Relaxed structures: I41/a CaWO4(112) on P21/c LaVO4(001)

1 cell of CaWO4(112) on 1 of LaVO4(001), with [11-1] along [100]; the film is strained by −0.4% and −1.7% in the plane and +1.5% along its normal. The learned potential PET-MAD placed the film on the substrate, for up to three pairs of terminations. DFT then relaxed up to 6 Å on each side of the interface, with the rest of the substrate held and the rest of the film rigid, and the same atoms of each slab alone.

The interface (12 Ca, 12 La, 96 O, 12 V and 12 W atoms), relaxed in r2SCAN+rVV10:
144
Lattice="6.707 0 0 0 7.2579 0 0 0 53.76" pbc="T T F"
O 3.799 4.621 7.213
O 3.355 1.456 7.806
O 1.444 6.176 7.884
V 2.485 4.872 8.249
O 1.301 3.582 8.436
La 5.758 4.83 8.624
O 5.638 7.222 8.664
La 1.194 1.166 8.973
V 4.459 1.186 9.008
O 5.48 2.527 9.405
O 3.42 5.187 9.667
O 3.435 0.877 10.349
O 1.069 6.583 10.628
O 0.88 2.116 11.208
O 5.733 4.795 11.155
V 6.675 6.089 11.804
La 3.283 6.136 11.897
O 3.135 3.654 12.138
O 5.528 0.034 12.219
La 5.341 2.502 12.296
V 1.964 2.448 12.481
O 2.899 1.128 13.047
O 1.052 5.652 13.023
O 0.87 2.857 13.707
O 5.294 4.401 13.927
O 5.112 1.606 14.611
O 3.265 6.13 14.587
V 4.216 4.827 15.169
La 0.826 4.766 15.33
O 0.661 7.24 15.473
O 3.056 3.611 15.551
La 2.89 1.137 15.694
V 6.207 1.198 15.854
O 0.452 2.501 16.436
O 5.312 5.235 16.412
O 5.13 0.772 17.096
O 2.847 6.486 17.316
O 2.665 2.023 18
O 0.817 4.757 17.977
V 1.769 6.06 18.558
La 5.086 6.121 18.719
O 0.608 0.018 18.94
O 4.921 3.647 18.862
La 0.443 2.492 19.083
V 3.76 2.431 19.244
O 4.712 1.128 19.826
O 2.865 5.652 19.802
O 2.682 2.857 20.486
O 0.4 4.401 20.706
O 0.217 1.606 21.39
O 5.077 6.13 21.366
V 6.043 4.835 21.946
La 2.68 4.809 22.132
O 2.451 0.032 22.261
O 4.889 3.62 22.346
La 4.694 1.11 22.466
V 1.281 1.232 22.654
O 2.181 2.573 23.242
O 0.45 5.296 23.154
O 0.174 0.752 23.848
O 4.496 6.296 24.044
O 4.375 1.662 24.78
O 2.482 4.823 25.078
O 6.465 3.54 25.173
La 0.064 6.049 25.447
V 3.463 6.203 25.408
O 2.224 0.102 25.735
V 5.479 2.358 25.89
La 2.085 2.564 25.856
O 6.615 1.309 26.684
O 4.537 6.115 26.707
O 4.307 3.02 26.925
O 0.739 4.577 27.387
O 2.305 2.562 28.386
O 4.883 4.408 28.898
O 4.924 1.449 29.032
W 3.933 2.913 29.148
W 0.562 4.773 29.149
Ca 0.546 1.227 29.203
Ca 4.1 6.527 29.153
O 6.461 6.365 29.316
O 2.231 5.145 29.679
O 0.162 3.276 30.069
O 2.537 0.69 30.42
O 3.751 3.069 30.941
O 6.569 0.768 31.47
O 4.344 6.233 31.51
O 0.246 5.183 31.929
W 2.651 1.127 32.167
Ca 2.593 4.75 32.231
Ca 5.966 2.946 32.258
W 5.92 6.596 32.291
O 1.627 2.539 32.528
O 4.27 1.374 32.924
O 2.008 6.973 33.05
O 4.665 4.486 33.543
O 5.973 6.9 34.059
O 1.927 4.372 34.548
O 6.341 2.676 34.664
O 2.286 1.571 35.116
W 4.704 4.777 35.323
Ca 4.641 1.153 35.374
W 1.244 2.978 35.414
Ca 1.307 6.604 35.363
O 3.665 6.186 35.625
O 6.312 5.08 36.073
O 4.025 3.385 36.195
O 6.683 0.857 36.677
O 1.283 3.271 37.193
O 3.944 0.743 37.681
O 1.652 6.305 37.797
O 4.303 5.2 38.249
W 0.014 1.148 38.457
Ca 3.325 2.975 38.497
Ca 6.659 4.782 38.508
W 3.261 6.607 38.547
O 5.683 2.557 38.759
O 1.623 1.452 39.206
O 6.043 7.014 39.328
O 1.993 4.486 39.81
O 3.301 6.9 40.326
O 5.967 4.417 40.817
O 3.709 2.716 40.929
O 6.332 1.567 41.44
W 2.012 4.812 41.572
Ca 2.008 1.161 41.664
W 5.31 3.006 41.686
Ca 5.35 6.649 41.676
O 0.996 6.233 41.885
O 3.586 5.17 42.344
O 1.403 3.372 42.423
O 4.035 0.975 42.988
O 5.359 3.436 43.427
O 1.372 0.809 43.998
O 5.737 6.22 44.099
Ca 0.747 2.908 44.614
O 1.573 5.092 44.641
Ca 3.87 4.923 44.658
W 4.032 1.258 44.783
W 0.628 6.624 44.834
O 3.066 2.728 45.201
O 5.671 1.595 45.36
O 3.464 7.051 45.59
O 0.446 6.819 46.525

The strained slab of I41/a CaWO4(112) alone (12 Ca, 48 O and 12 W atoms), relaxed in r2SCAN+rVV10:
72
Lattice="6.707 0 0 0 7.2579 0 0 0 33.6" pbc="T T F"
O 0.777 4.583 7.236
O 4.481 4.318 8.168
O 2.253 2.538 8.382
O 4.861 1.398 8.548
W 0.592 4.757 8.928
W 3.889 2.861 8.973
Ca 0.476 1.214 9.116
O 6.349 6.286 9.135
Ca 4.055 6.457 9.078
O 2.196 5.159 9.65
O 6.566 3.3 9.755
O 2.583 0.702 10.306
O 3.89 3.145 10.767
O 6.551 0.756 11.318
O 4.339 6.228 11.399
O 0.231 5.147 11.834
W 2.633 1.118 12.053
Ca 5.933 2.961 12.081
Ca 2.587 4.738 12.07
W 5.925 6.573 12.16
O 1.613 2.555 12.321
O 4.239 1.398 12.806
O 1.963 6.965 12.918
O 4.641 4.484 13.408
O 5.948 6.898 13.924
O 1.902 4.37 14.412
O 6.317 2.674 14.528
O 2.261 1.569 14.981
Ca 4.617 1.151 15.239
W 4.679 4.775 15.188
Ca 1.282 6.602 15.228
W 1.219 2.976 15.278
O 3.641 6.184 15.49
O 6.288 5.078 15.937
O 4.001 3.383 16.059
O 6.658 0.855 16.541
O 1.259 3.269 17.057
O 3.92 0.741 17.546
O 1.627 6.303 17.661
O 4.279 5.198 18.114
W 6.697 1.146 18.321
Ca 3.3 2.973 18.361
Ca 6.635 4.78 18.372
W 3.237 6.605 18.412
O 5.658 2.555 18.623
O 1.598 1.45 19.07
O 6.018 7.012 19.192
O 1.969 4.484 19.674
O 3.277 6.898 20.19
O 5.943 4.415 20.681
O 3.685 2.714 20.794
O 6.308 1.565 21.305
W 1.988 4.811 21.436
Ca 1.984 1.159 21.528
Ca 5.326 6.647 21.541
W 5.285 3.004 21.551
O 0.972 6.231 21.75
O 3.562 5.168 22.209
O 1.379 3.37 22.288
O 4.01 0.973 22.852
O 5.335 3.434 23.291
O 1.347 0.807 23.863
O 5.713 6.218 23.963
Ca 0.723 2.906 24.478
Ca 3.845 4.921 24.523
O 1.549 5.09 24.506
W 4.007 1.256 24.648
W 0.604 6.622 24.698
O 3.041 2.726 25.065
O 5.646 1.593 25.224
O 3.439 7.049 25.454
O 0.422 6.817 26.389
